Relaxed surfaces of Ba2SiS4 (Pnma)

Miller indices refer to the conventional cell with roughly a = 9.0 Å, b = 6.8 Å, c = 12.3 Å. A slab's termination, or an adsorbate's site, needn't be the most stable one. Unless it was free, the lattice is the bulk crystal's, which may come from another functional.

A (010) slab (16 Ba, 32 S and 8 Si atoms), relaxed in r2SCAN+rVV10:
56
Lattice="8.9241 0 0 0 12.0354 0 0 0 29.3952" pbc="T T F"
S 2.956 1.866 8.028
S 7.418 4.152 8.028
Si 2.172 0.819 9.626
Si 6.634 5.198 9.626
Ba 5.754 1.854 9.654
Ba 1.292 4.164 9.654
S 7.184 7.256 9.706
S 2.722 10.797 9.706
S 0.049 1.05 9.856
S 4.511 4.968 9.856
Ba 4.315 8.102 9.977
Ba 8.777 9.951 9.977
S 1.492 7.441 11.069
S 5.954 10.612 11.069
S 2.959 1.742 11.417
S 7.421 4.276 11.417
Si 2.362 6.856 12.912
Si 6.824 11.197 12.912
Ba 7.754 6.955 13.014
S 4.454 7.234 13.014
S 8.916 10.819 13.014
Ba 3.292 11.098 13.014
S 6.233 1.178 13.126
Ba 0.246 2.052 13.101
Ba 4.708 3.966 13.101
S 1.771 4.839 13.126
S 1.509 7.847 14.56
S 5.971 10.206 14.56
S 2.953 1.829 14.835
S 7.415 4.189 14.835
S 7.153 7.196 16.269
Ba 4.216 8.069 16.295
Ba 8.678 9.984 16.295
S 2.691 10.857 16.269
Ba 5.633 0.937 16.381
S 0.008 1.216 16.382
S 4.47 4.801 16.382
Ba 1.17 5.08 16.381
Si 2.1 0.838 16.483
Si 6.562 5.179 16.483
S 1.503 7.76 17.978
S 5.965 10.294 17.978
S 2.97 1.424 18.326
S 7.432 4.594 18.326
Ba 0.147 2.084 19.418
Ba 4.609 3.933 19.418
S 4.413 7.068 19.539
S 8.875 10.986 19.539
S 6.202 1.238 19.69
S 1.74 4.78 19.69
Ba 7.632 7.871 19.741
Ba 3.17 10.182 19.741
Si 2.29 6.837 19.769
Si 6.752 11.216 19.769
S 1.506 7.884 21.368
S 5.968 10.169 21.368

A (010) slab (24 Ba, 48 S and 12 Si atoms), relaxed in r2SCAN+rVV10 with the first 32 atoms held:
84
Lattice="8.9241 0 0 0 12.0354 0 0 0 36.1536" pbc="T T F"
S 2.903 1.775 14.658
S 7.365 4.242 14.658
S 1.559 7.793 14.737
S 6.021 10.26 14.737
Si 2.073 0.913 16.387
Ba 5.649 1.071 16.387
S 8.897 1.174 16.387
S 4.435 4.844 16.387
Ba 1.187 4.947 16.387
Si 6.535 5.105 16.387
S 7.219 7.113 16.387
Ba 4.28 8.074 16.387
Ba 8.742 9.979 16.387
S 2.757 10.941 16.387
S 1.559 7.793 18.038
S 6.021 10.26 18.038
S 2.903 1.775 18.116
S 7.365 4.242 18.116
S 6.167 1.095 19.766
Ba 0.182 2.057 19.766
Ba 4.644 3.961 19.766
S 1.705 4.923 19.766
Si 2.389 6.931 19.766
Ba 7.737 7.088 19.766
S 4.489 7.192 19.766
S 0.027 10.861 19.766
Ba 3.275 10.965 19.766
Si 6.851 11.122 19.766
S 2.903 1.775 21.417
S 7.365 4.242 21.417
S 1.559 7.793 21.495
S 6.021 10.26 21.495
S 2.931 1.87 7.976
S 7.393 4.148 7.976
Si 2.169 0.815 9.581
Ba 5.734 1.862 9.603
Ba 1.272 4.156 9.603
Si 6.631 5.203 9.581
S 7.207 7.251 9.673
S 2.745 10.802 9.673
S 0.039 1.037 9.823
S 4.501 4.981 9.823
Ba 4.327 8.097 10.017
Ba 8.789 9.956 10.017
S 1.514 7.558 11.197
S 5.976 10.496 11.197
S 2.952 1.738 11.365
S 7.414 4.28 11.365
Ba 0.211 2.039 13.041
Ba 4.673 3.979 13.041
Si 2.376 6.886 13.017
Ba 7.777 6.977 13.03
Ba 3.315 11.076 13.03
Si 6.838 11.167 13.017
S 6.207 1.148 13.121
S 1.745 4.87 13.121
S 4.473 7.249 13.072
S 0.011 10.804 13.072
S 7.179 7.166 23.033
S 2.717 10.887 23.033
Si 2.086 0.868 23.137
Ba 5.609 0.959 23.124
S 8.913 1.231 23.082
S 4.451 4.787 23.082
Ba 1.147 5.058 23.124
Si 6.548 5.15 23.137
Ba 4.251 8.056 23.113
Ba 8.713 9.997 23.113
S 1.51 7.755 24.789
S 5.972 10.298 24.789
S 2.948 1.54 24.956
S 7.41 4.478 24.956
Ba 0.135 2.08 26.137
Ba 4.597 3.938 26.137
S 4.423 7.055 26.331
S 8.885 10.999 26.331
S 6.18 1.234 26.481
S 1.717 4.784 26.481
Si 2.293 6.833 26.573
Ba 7.652 7.88 26.551
Ba 3.19 10.174 26.551
Si 6.755 11.221 26.573
S 1.531 7.888 28.178
S 5.993 10.165 28.178
